Relaxed structures from a DFT study of a regular O atom near the interface of amorphous Al2O3 on β-Ga2O3(-201)

They can include metastable forms and reference structures, such as a clean host or a free molecule. Learned potentials proposed many of the starting structures, and made any amorphous part.

A reaction's end (Al48Ga60HO162, charge +1), relaxed in r2SCAN:
271
Lattice="10.5862 0 0 0.3246 10.5813 0 0 0 25.3893" pbc="T T T"
Ga 5.961 8.666 0.14
Al 0.453 9.925 0.059
Ga 3.667 6.65 0.252
Ga 7.818 0.134 0.45
Ga 9.857 2.243 0.368
Ga 1.684 4.213 0.51
O 3.377 4.842 0.829
O 5.446 6.926 0.777
O 7.599 9.057 1.036
O 0.968 2.644 1.101
O 0.389 5.5 1.074
O 4.746 9.948 1.112
O 9.577 0.461 1.193
O 6.197 4.008 1.157
O 8.382 6.129 1.167
O 6.634 1.429 1.268
O 3.865 1.901 1.263
O 2.599 7.694 1.298
O 10.484 8.484 1.319
O 1.837 10.425 1.332
O 8.803 3.381 1.417
Ga 6.455 5.875 2.033
Ga 4.336 3.753 2.108
Ga 8.685 8.014 2.198
Ga 3.201 9.271 2.193
Ga 2.066 1.59 2.26
Ga 1.033 7.187 2.269
Ga 5.055 0.789 2.449
Ga 7.263 2.894 2.493
Ga 9.374 4.943 2.49
Ga 10.834 10.108 2.653
O 4.933 5.306 3.129
O 2.747 3.213 3.163
O 7.114 7.353 3.159
O 3.309 0.377 3.317
O 5.497 2.524 3.344
O 9.891 6.711 3.266
O 7.656 4.635 3.361
O 2.072 6.022 3.428
O 4.288 8.178 3.418
O 1.485 8.828 3.421
O 0.619 1.071 3.505
O 9.249 9.439 3.46
O 6.455 10.245 3.508
O 8.321 1.756 3.598
O 10.518 3.922 3.57
Ga 3.781 6.49 3.97
Ga 5.985 8.527 4.028
Ga 1.651 4.357 4.087
Ga 7.789 0.095 4.168
Ga 10 2.263 4.162
Ga 9.753 6.885 5.143
Ga 3.194 0.522 5.178
Ga 5.378 2.651 5.209
Ga 7.557 4.773 5.216
Ga 1.381 8.956 5.266
O 4.9 0.958 5.719
O 9.266 5.207 5.726
O 0.852 7.276 5.742
O 7.078 3.083 5.751
O 3.071 9.43 5.756
O 4.22 3.849 5.938
O 1.491 4.492 5.943
O 6.406 5.97 5.941
O 3.666 6.607 5.87
O 8.606 8.062 5.947
O 5.863 8.712 5.904
O 7.687 0.263 6.003
O 2.06 1.724 5.965
O 9.869 2.395 6.004
O 10.791 10.173 5.981
Ga 4.853 5.387 6.945
Ga 4.103 8.354 6.949
Ga 0.503 1.141 6.99
Ga 8.108 2.033 7.02
Ga 2.68 3.258 6.981
Ga 10.289 4.148 6.994
Ga 1.901 6.236 6.964
Ga 7.054 7.494 6.962
Ga 9.234 9.594 6.991
Ga 6.259 10.486 6.982
O 9.321 0.782 8.005
O 6.55 1.449 8.008
O 0.921 2.906 7.996
O 8.732 3.578 8.017
O 3.111 5.027 7.987
O 0.351 5.664 8.008
O 5.282 7.128 7.976
O 2.531 7.782 7.96
O 7.464 9.233 7.992
O 4.719 9.895 7.983
O 1.546 0.07 8.214
O 3.727 2.196 8.205
O 5.895 4.327 8.207
O 8.087 6.43 8.212
O 10.275 8.53 8.216
Ga 3.243 0.512 8.759
Ga 5.407 2.653 8.787
Ga 7.578 4.769 8.802
Ga 9.78 6.856 8.789
Ga 1.387 8.967 8.77
Ga 5.179 7.264 9.841
Ga 9.206 0.92 9.859
Ga 0.796 3.054 9.852
Ga 2.99 5.161 9.854
Ga 7.357 9.373 9.853
O 0.315 1.368 10.411
O 2.497 3.48 10.405
O 4.679 5.599 10.437
O 6.868 7.696 10.426
O 9.047 9.819 10.418
O 5.87 0.004 10.599
O 3.127 0.651 10.619
O 8.047 2.125 10.622
O 5.301 2.784 10.649
O 10.219 4.253 10.616
O 1.835 6.352 10.65
O 4.013 8.455 10.606
O 1.264 9.104 10.628
O 7.474 4.907 10.669
O 9.673 7.005 10.653
Ga 1.365 0.291 11.621
Ga 6.491 1.54 11.629
Ga 8.675 3.669 11.643
Ga 2.463 7.887 11.645
Ga 4.651 9.998 11.609
Ga 3.541 2.421 11.652
Ga 5.708 4.541 11.702
Ga 0.266 5.777 11.664
Ga 7.898 6.644 11.703
Ga 10.095 8.746 11.657
O 1.999 1.817 12.643
O 10.723 10.292 12.631
O 4.74 1.181 12.699
O 6.941 3.307 12.723
O 4.139 3.964 12.664
O 6.335 6.076 12.716
O 8.54 8.185 12.667
O 2.889 9.624 12.661
O 7.526 0.465 12.83
O 9.722 2.599 12.827
O 1.299 4.696 12.842
O 9.129 5.435 12.754
O 0.698 7.548 12.77
O 5.689 8.934 12.827
O 3.467 6.866 12.935
Ga 9.23 0.914 13.323
Ga 0.834 3.015 13.379
Ga 2.972 5.168 13.425
Ga 5.164 7.293 13.444
Ga 7.377 9.368 13.4
Al 2.811 9.746 14.426
Al 4.677 1.22 14.495
Al 6.907 3.383 14.514
Al 9.152 5.52 14.567
Al 0.582 7.658 14.576
O 4.467 10.166 14.943
O 6.303 1.766 14.98
O 8.561 3.905 15.044
O 0.199 5.994 15.105
O 1.318 0.256 15.157
O 9.112 0.989 15.165
O 0.755 2.937 15.216
O 5.67 4.518 15.201
O 2.889 5.064 15.237
O 2.182 8.25 15.152
O 7.282 9.508 15.25
O 8.023 6.697 15.303
O 5.34 7.393 15.299
O 3.536 2.308 15.354
O 10.009 8.766 15.386
Al 6.432 6.076 15.867
Al 1.866 1.732 16.018
Al 7.335 0.698 16.079
Al 4.067 3.903 16.053
Al 10.54 10.37 16.14
Al 9.662 2.76 16.179
Al 5.577 9.075 16.154
Al 1.362 5.176 16.413
Al 8.474 8.3 16.389
O 7.991 2.309 16.981
Al 2.354 8.326 16.953
O 5.67 0.151 17.073
O 0.127 1.389 17.123
O 10.486 4.197 17.183
O 8.757 10.216 17.208
O 1.522 6.792 17.345
O 6.761 8.107 17.334
O 3.96 9.08 17.264
O 2.666 4.186 17.387
O 6.896 5.273 17.36
O 1.05 9.465 17.456
O 2.62 1.066 17.578
O 5.104 3.477 17.703
O 9.307 7.208 17.7
Al 4.115 0.177 17.909
Al 7.003 3.427 18.017
Al 1.084 0.431 18.294
Al 8.159 5.993 18.332
Al 3.812 4.181 18.668
Al 0.333 7.427 18.678
Al 7.904 0.454 18.768
Al 10.17 4.148 18.904
O 8.421 4.306 18.961
O 6.84 1.89 19.129
Al 6.609 8.297 19.098
O 4.208 5.597 19.642
O 10.7 5.762 19.575
O 2.099 7.91 19.636
O 4.441 0.525 19.697
O 7.43 6.819 19.718
O 4.905 8.401 19.705
O 7.549 9.636 19.709
O 9.184 0.618 19.896
O 0.325 2.89 19.887
O 10.301 8.565 19.933
O 1.19 0.177 19.97
O 3.201 3.161 20.034
Al 3.614 7.211 20.104
Al 5.601 1.829 20.311
H 3.964 3.31 20.663
Al 4.413 9.751 20.816
Al 10.514 1.233 20.921
Al 1.675 3.19 20.926
O 5.559 3.582 20.887
Al 1.234 9.093 20.872
Al 9.067 9.568 20.885
Al 4.985 5.314 21.341
Al 0.248 5.912 21.331
Al 7.947 6.484 21.384
O 1.538 4.732 21.785
O 9.188 5.233 21.831
O 4.078 6.866 21.792
O 2.927 9.448 21.783
O 8.642 7.994 21.926
O 10.618 10.222 21.942
O 5.533 1.408 22.025
O 1.525 1.857 21.99
O 0.896 7.387 22.027
O 6.38 6.178 22.078
O 5.558 9.295 22.076
O 9.456 2.183 22.239
O 8.169 10.488 22.333
O 4.225 4.374 22.728
Al 5.533 3.077 22.812
Al 5.468 7.631 22.839
Al 6.53 10.553 22.817
Al 8.853 3.715 22.898
Al 9.265 0.624 23.242
Al 2.605 4.771 23.232
O 7.132 3.659 23.444
Al 3.097 9.413 23.579
Al 1.718 1.721 23.719
Al 8.634 8.268 23.684
Al 0.981 7.386 23.766
O 6.914 7.959 23.977
O 3.046 0.536 24.11
O 2.041 3.408 24.193
O 2.211 6.167 24.239
O 9.869 7.019 24.244
O 4.271 8.165 24.188
O 1.527 8.964 24.288
O 0.217 1.023 24.378
O 5.221 2.396 24.438
O 9.699 4.133 24.405
O 9.415 9.705 24.419
O 6.192 10.474 24.543
O 8.233 1.653 24.683
Al 4.465 0.936 25.194
Al 6.792 2.851 25.164
Al 9.572 5.638 25.306

A reaction's end (Al48Ga60HO162, charge +1), relaxed in r2SCAN:
271
Lattice="10.5862 0 0 0.3246 10.5813 0 0 0 25.3893" pbc="T T T"
Al 0.471 9.942 0.045
Ga 5.978 8.705 0.147
Ga 3.691 6.68 0.246
Ga 7.845 0.16 0.431
Ga 9.886 2.255 0.357
Ga 1.697 4.237 0.487
O 3.397 4.865 0.79
O 5.464 6.954 0.778
O 7.618 9.092 1.034
O 0.986 2.669 1.088
O 0.414 5.528 1.076
O 4.771 9.962 1.104
O 9.602 0.481 1.184
O 6.659 1.458 1.249
O 3.898 1.93 1.223
O 6.201 4.041 1.169
O 8.4 6.143 1.161
O 2.607 7.71 1.282
O 10.496 8.504 1.313
O 1.858 10.44 1.317
O 8.779 3.403 1.36
Ga 6.46 5.897 2.033
Ga 4.351 3.776 2.09
Ga 2.082 1.605 2.24
Ga 8.699 8.036 2.195
Ga 3.219 9.286 2.178
Ga 1.043 7.2 2.263
Ga 5.071 0.801 2.42
Ga 7.269 2.909 2.503
Ga 9.376 4.96 2.481
Ga 10.849 10.12 2.645
O 2.759 3.232 3.135
O 4.937 5.325 3.124
O 7.125 7.372 3.15
O 3.323 0.4 3.297
O 5.506 2.531 3.335
O 9.898 6.725 3.262
O 7.67 4.644 3.361
O 2.082 6.034 3.419
O 4.296 8.192 3.411
O 1.497 8.84 3.413
O 0.636 1.086 3.491
O 10.524 3.927 3.544
O 9.262 9.457 3.455
O 6.465 10.261 3.498
O 8.34 1.768 3.584
Ga 3.788 6.505 3.971
Ga 5.992 8.544 4.022
Ga 1.658 4.366 4.073
Ga 7.798 0.109 4.163
Ga 10.017 2.27 4.161
Ga 9.757 6.887 5.141
Ga 3.197 0.526 5.163
Ga 5.38 2.651 5.203
Ga 7.564 4.772 5.22
Ga 1.386 8.958 5.261
O 4.903 0.957 5.711
O 7.083 3.079 5.741
O 9.275 5.205 5.718
O 0.858 7.277 5.734
O 3.077 9.432 5.744
O 4.222 3.848 5.933
O 1.494 4.489 5.931
O 6.408 5.968 5.939
O 3.669 6.61 5.868
O 8.607 8.062 5.944
O 5.866 8.714 5.899
O 7.689 0.265 5.998
O 2.062 1.722 5.959
O 9.873 2.395 6
O 10.793 10.173 5.977
Ga 4.855 5.385 6.946
Ga 4.102 8.355 6.947
Ga 0.506 1.138 6.99
Ga 8.107 2.03 7.02
Ga 2.681 3.256 6.976
Ga 10.291 4.146 6.993
Ga 1.901 6.235 6.962
Ga 7.055 7.492 6.962
Ga 9.235 9.592 6.991
Ga 6.258 10.485 6.979
O 9.319 0.778 8.005
O 6.547 1.448 8.005
O 0.921 2.902 7.994
O 8.731 3.576 8.012
O 3.107 5.022 7.985
O 0.351 5.662 8.003
O 5.281 7.124 7.975
O 2.529 7.783 7.954
O 7.462 9.23 7.99
O 4.718 9.893 7.979
O 1.546 0.064 8.212
O 3.726 2.191 8.202
O 5.895 4.32 8.205
O 8.088 6.423 8.21
O 10.274 8.522 8.214
Ga 3.241 0.508 8.762
Ga 5.404 2.648 8.792
Ga 7.576 4.763 8.806
Ga 9.779 6.849 8.794
Ga 1.384 8.961 8.773
Ga 5.172 7.247 9.843
Ga 9.195 0.906 9.862
Ga 0.788 3.039 9.855
Ga 2.98 5.146 9.857
Ga 7.347 9.358 9.854
O 0.306 1.352 10.408
O 2.49 3.463 10.405
O 4.672 5.58 10.434
O 6.862 7.678 10.424
O 9.038 9.803 10.416
O 3.119 0.634 10.622
O 8.034 2.108 10.627
O 10.212 4.235 10.625
O 4.002 8.433 10.61
O 1.254 9.086 10.631
O 6.183 10.568 10.604
O 5.29 2.77 10.654
O 7.467 4.89 10.672
O 1.823 6.334 10.653
O 9.664 6.986 10.658
Ga 1.351 0.272 11.623
Ga 6.477 1.522 11.638
Ga 4.638 9.977 11.614
Ga 3.528 2.404 11.66
Ga 8.663 3.652 11.651
Ga 5.693 4.523 11.708
Ga 0.257 5.758 11.677
Ga 7.887 6.624 11.71
Ga 2.453 7.863 11.653
Ga 10.082 8.728 11.66
O 1.985 1.797 12.644
O 10.706 10.277 12.631
O 4.727 1.163 12.709
O 6.923 3.289 12.731
O 4.125 3.947 12.673
O 6.321 6.057 12.714
O 8.526 8.166 12.668
O 2.874 9.601 12.66
O 7.51 0.444 12.836
O 9.705 2.578 12.833
O 9.114 5.407 12.77
O 0.682 7.526 12.775
O 5.673 8.908 12.831
O 1.292 4.675 12.854
O 3.453 6.837 12.949
Ga 9.212 0.894 13.336
Ga 0.817 2.994 13.382
Ga 7.36 9.345 13.404
Ga 2.961 5.141 13.459
Ga 5.152 7.266 13.456
Al 2.789 9.718 14.425
Al 4.659 1.199 14.508
Al 6.876 3.365 14.524
Al 9.131 5.481 14.59
Al 0.555 7.629 14.583
O 4.443 10.142 14.945
O 6.286 1.746 15
O 8.531 3.862 15.076
O 10.767 5.965 15.114
O 2.16 8.22 15.148
O 1.29 0.219 15.154
O 9.078 0.97 15.178
O 0.73 2.895 15.214
O 5.651 4.503 15.222
O 2.868 5.025 15.274
O 8.003 6.66 15.32
O 5.323 7.362 15.309
O 7.257 9.478 15.252
O 3.518 2.289 15.367
O 9.981 8.738 15.393
Al 6.416 6.053 15.907
Al 1.845 1.695 16.005
Al 7.305 0.657 16.096
Al 4.053 3.875 16.1
Al 9.638 2.714 16.194
Al 5.555 9.043 16.157
Al 10.495 10.338 16.158
Al 1.349 5.151 16.438
Al 8.447 8.281 16.407
Al 2.338 8.297 16.945
O 5.644 0.115 17.071
O 0.099 1.352 17.12
O 7.975 2.236 17.066
O 10.473 4.163 17.17
O 8.72 10.185 17.225
O 1.501 6.775 17.343
O 6.739 8.069 17.339
O 3.94 9.04 17.262
O 6.893 5.239 17.397
O 2.645 4.171 17.458
O 1.025 9.425 17.464
O 2.592 1.031 17.559
O 5.084 3.468 17.699
O 9.284 7.19 17.709
Al 4.084 0.135 17.903
Al 6.979 3.393 18.069
Al 1.062 0.404 18.283
Al 8.171 5.949 18.358
Al 3.815 4.121 18.731
Al 0.312 7.432 18.658
Al 7.808 0.521 18.787
Al 10.194 4.11 18.893
O 8.444 4.261 18.976
Al 6.617 8.278 19.103
O 6.656 1.906 19.17
O 10.695 5.747 19.532
O 4.247 5.582 19.627
O 2.102 7.884 19.644
O 4.357 0.467 19.668
O 7.433 6.789 19.742
O 4.915 8.351 19.719
O 7.54 9.63 19.705
O 0.421 2.852 19.825
O 9.143 0.664 19.88
O 10.295 8.567 19.927
O 1.171 0.162 19.959
O 3.498 3.023 20.126
Al 3.613 7.178 20.115
Al 5.263 2.023 20.257
Al 1.853 3.064 20.792
Al 4.405 9.722 20.795
Al 10.51 1.248 20.895
Al 1.229 9.087 20.856
Al 9.054 9.602 20.861
O 5.879 3.726 20.991
Al 5.163 5.363 21.231
Al 0.307 5.867 21.271
Al 8.006 6.507 21.404
H 3.871 3.691 21.727
O 1.605 4.66 21.65
O 9.252 5.252 21.827
O 4.137 6.805 21.798
O 2.923 9.415 21.776
O 8.649 8.039 21.934
O 10.605 10.235 21.922
O 5.461 1.463 21.959
O 1.569 1.836 21.956
O 0.911 7.341 22.003
O 6.446 6.221 22.138
O 5.545 9.31 22.077
O 9.503 2.209 22.229
O 8.159 10.544 22.321
O 4.13 4.224 22.532
Al 5.781 3.068 22.746
Al 6.18 0.034 22.753
Al 8.954 3.751 22.897
Al 5.494 7.654 22.852
Al 9.272 0.646 23.225
Al 2.512 4.772 23.172
O 7.258 3.733 23.507
Al 3.112 9.423 23.569
Al 1.737 1.72 23.683
Al 0.975 7.398 23.738
Al 8.634 8.303 23.688
O 6.919 7.997 23.998
O 3.076 0.554 24.089
O 2.059 3.41 24.167
O 2.197 6.156 24.194
O 9.87 7.05 24.242
O 4.266 8.156 24.183
O 1.534 8.97 24.267
O 0.244 1.03 24.361
O 5.317 2.468 24.384
O 9.812 4.167 24.397
O 9.426 9.733 24.411
O 6.197 10.522 24.498
O 8.274 1.671 24.668
Al 4.511 1.011 25.135
Al 6.867 2.901 25.195
Al 9.602 5.665 25.305

A reaction's end (Al48Ga60HO162, charge +1), relaxed in r2SCAN:
271
Lattice="10.5862 0 0 0.3246 10.5813 0 0 0 25.3893" pbc="T T T"
Al 0.452 9.923 0.038
Ga 5.987 8.671 0.144
Ga 3.684 6.663 0.239
Ga 7.819 0.147 0.402
Ga 9.866 2.253 0.359
Ga 1.687 4.256 0.478
O 3.386 4.859 0.816
O 5.453 6.941 0.792
O 1.014 2.637 1.024
O 7.625 9.073 1.027
O 0.396 5.518 1.075
O 4.787 9.958 1.11
O 9.591 0.467 1.161
O 6.652 1.441 1.246
O 6.209 4.024 1.161
O 8.391 6.137 1.167
O 3.893 1.915 1.252
O 2.609 7.706 1.283
O 10.494 8.495 1.303
O 1.852 10.432 1.313
O 8.812 3.394 1.401
Ga 6.462 5.884 2.035
Ga 4.347 3.764 2.092
Ga 2.084 1.602 2.244
Ga 8.696 8.029 2.195
Ga 3.219 9.28 2.179
Ga 1.045 7.201 2.263
Ga 5.071 0.796 2.451
Ga 7.273 2.901 2.486
Ga 9.38 4.958 2.489
Ga 10.847 10.12 2.634
O 2.753 3.223 3.144
O 4.94 5.31 3.13
O 7.125 7.365 3.156
O 3.318 0.386 3.306
O 5.511 2.526 3.34
O 9.901 6.724 3.262
O 7.668 4.64 3.36
O 2.082 6.032 3.421
O 4.297 8.187 3.414
O 1.494 8.84 3.41
O 0.627 1.09 3.476
O 10.533 3.925 3.547
O 9.266 9.453 3.451
O 6.47 10.251 3.507
O 8.335 1.763 3.587
Ga 3.791 6.498 3.968
Ga 5.993 8.534 4.027
Ga 1.662 4.365 4.079
Ga 7.803 0.103 4.165
Ga 10.011 2.272 4.158
Ga 9.758 6.889 5.141
Ga 3.198 0.524 5.172
Ga 5.384 2.653 5.206
Ga 7.563 4.774 5.216
Ga 1.385 8.959 5.258
O 4.905 0.958 5.713
O 7.085 3.082 5.747
O 9.275 5.206 5.717
O 0.859 7.279 5.736
O 3.075 9.431 5.749
O 4.224 3.848 5.936
O 1.496 4.492 5.936
O 6.41 5.97 5.941
O 3.671 6.609 5.868
O 8.609 8.064 5.945
O 5.867 8.714 5.903
O 7.693 0.265 6
O 2.063 1.723 5.961
O 9.875 2.396 6
O 10.795 10.175 5.977
Ga 4.856 5.387 6.947
Ga 4.104 8.355 6.949
Ga 0.507 1.14 6.991
Ga 8.111 2.032 7.02
Ga 2.683 3.258 6.979
Ga 10.293 4.148 6.993
Ga 1.904 6.237 6.962
Ga 7.057 7.494 6.964
Ga 9.238 9.594 6.992
Ga 6.261 10.487 6.98
O 9.323 0.781 8.006
O 6.55 1.449 8.007
O 0.923 2.904 7.996
O 8.735 3.578 8.014
O 3.11 5.026 7.987
O 0.353 5.665 8.004
O 5.283 7.127 7.977
O 2.532 7.783 7.958
O 7.465 9.233 7.992
O 4.72 9.896 7.981
O 1.547 0.067 8.214
O 3.729 2.193 8.204
O 5.898 4.323 8.206
O 8.091 6.426 8.211
O 10.277 8.526 8.217
Ga 3.244 0.51 8.764
Ga 5.408 2.651 8.791
Ga 7.58 4.766 8.806
Ga 9.783 6.852 8.795
Ga 1.388 8.964 8.775
Ga 5.175 7.256 9.844
Ga 9.201 0.913 9.863
Ga 0.792 3.046 9.856
Ga 2.983 5.155 9.857
Ga 7.352 9.366 9.854
O 0.311 1.36 10.412
O 2.494 3.472 10.405
O 4.675 5.589 10.434
O 6.865 7.687 10.424
O 9.043 9.81 10.418
O 3.122 0.644 10.624
O 8.042 2.116 10.628
O 10.217 4.242 10.627
O 4.004 8.445 10.608
O 1.258 9.094 10.634
O 6.189 10.576 10.605
O 5.297 2.778 10.653
O 7.474 4.897 10.672
O 1.827 6.342 10.655
O 9.669 6.992 10.66
Ga 1.356 0.283 11.629
Ga 6.484 1.532 11.637
Ga 4.641 9.988 11.613
Ga 3.532 2.416 11.66
Ga 8.669 3.66 11.654
Ga 5.7 4.532 11.706
Ga 0.262 5.766 11.68
Ga 7.894 6.631 11.708
Ga 2.457 7.875 11.653
Ga 10.088 8.737 11.663
O 1.989 1.81 12.648
O 10.711 10.285 12.636
O 4.733 1.175 12.705
O 6.932 3.299 12.732
O 4.13 3.958 12.67
O 6.327 6.069 12.705
O 8.531 8.175 12.666
O 2.879 9.615 12.667
O 7.517 0.456 12.839
O 9.712 2.588 12.839
O 9.12 5.414 12.775
O 0.687 7.534 12.779
O 5.673 8.92 12.829
O 1.296 4.685 12.858
O 3.458 6.851 12.942
Ga 9.22 0.904 13.339
Ga 0.822 3.005 13.393
Ga 7.361 9.354 13.394
Ga 2.967 5.155 13.453
Ga 5.158 7.273 13.451
Al 2.796 9.739 14.434
Al 4.665 1.221 14.5
Al 6.883 3.385 14.526
Al 9.14 5.49 14.595
Al 0.566 7.64 14.588
O 6.292 1.762 14.998
O 4.453 10.168 14.956
O 8.54 3.87 15.09
O 0.189 5.976 15.126
O 1.298 0.244 15.164
O 9.086 0.982 15.185
O 0.734 2.92 15.228
O 5.664 4.534 15.2
O 2.168 8.238 15.156
O 7.255 9.493 15.239
O 3.525 2.316 15.349
O 2.88 5.062 15.267
O 8.017 6.678 15.315
O 5.328 7.376 15.299
O 9.998 8.752 15.398
Al 6.43 6.077 15.912
Al 1.864 1.726 16.005
Al 7.326 0.663 16.066
Al 4.062 3.907 16.08
Al 5.566 9.05 16.148
Al 9.638 2.728 16.218
Al 10.501 10.352 16.173
Al 1.354 5.161 16.443
Al 8.463 8.29 16.409
Al 2.348 8.311 16.952
O 5.682 0.113 17.102
O 0.104 1.372 17.14
O 7.96 2.225 17.083
O 10.472 4.174 17.201
O 8.713 10.169 17.207
O 6.739 8.05 17.316
O 3.956 9.049 17.259
O 2.622 4.162 17.425
O 6.925 5.235 17.382
O 1.517 6.789 17.367
O 2.616 1.039 17.549
O 1.045 9.45 17.479
O 5.075 3.529 17.652
O 9.307 7.187 17.705
Al 4.103 0.138 17.912
Al 6.953 3.4 18.076
Al 1.096 0.43 18.278
Al 8.197 5.937 18.349
Al 7.666 0.513 18.729
Al 3.79 4.116 18.706
Al 0.314 7.444 18.676
Al 10.202 4.126 18.927
O 8.452 4.252 18.993
Al 6.594 8.235 19.083
O 6.562 1.922 19.156
O 10.717 5.757 19.568
O 4.33 0.436 19.676
O 4.127 5.553 19.672
O 7.463 6.792 19.712
O 2.091 7.964 19.663
O 4.904 8.317 19.709
O 7.473 9.615 19.683
O 9.01 0.674 19.814
O 0.411 2.886 19.934
O 10.271 8.61 19.914
O 1.11 0.285 19.983
O 3.447 2.937 19.986
Al 3.577 7.173 20.112
Al 5.184 2.068 20.284
Al 10.303 1.296 20.776
Al 1.925 3.109 20.814
Al 8.977 9.6 20.834
Al 4.438 9.688 20.793
Al 1.18 9.125 20.86
O 5.778 3.717 20.974
Al 5.006 5.302 21.341
Al 0.306 5.841 21.318
Al 7.962 6.499 21.387
H 2.143 0.918 21.663
O 1.627 4.641 21.709
O 9.225 5.251 21.836
O 4.057 6.881 21.805
O 2.902 9.567 21.789
O 8.614 8.043 21.919
O 10.569 10.29 21.874
O 5.358 1.47 21.981
O 1.876 1.787 22.042
O 0.892 7.35 22.007
O 6.383 6.24 22.069
O 5.548 9.308 22.095
O 9.544 2.228 22.213
O 7.809 0.008 22.289
Al 6.154 0.077 22.748
Al 5.593 3.135 22.769
O 4.278 4.42 22.777
Al 5.478 7.638 22.841
Al 8.889 3.749 22.896
Al 9.267 0.646 23.209
Al 2.648 4.787 23.192
O 7.191 3.696 23.477
Al 3.114 9.413 23.596
Al 0.972 7.379 23.747
Al 8.618 8.275 23.68
Al 1.792 1.73 23.877
O 6.913 7.945 24.001
O 3.083 0.519 24.176
O 2.049 3.438 24.161
O 2.188 6.153 24.224
O 9.86 7.034 24.238
O 4.267 8.156 24.195
O 0.247 1.017 24.338
O 1.521 8.963 24.256
O 5.279 2.412 24.414
O 9.752 4.15 24.4
O 9.414 9.724 24.376
O 6.238 10.492 24.507
O 8.276 1.675 24.658
Al 4.546 0.957 25.196
Al 6.827 2.889 25.152
Al 9.579 5.652 25.304
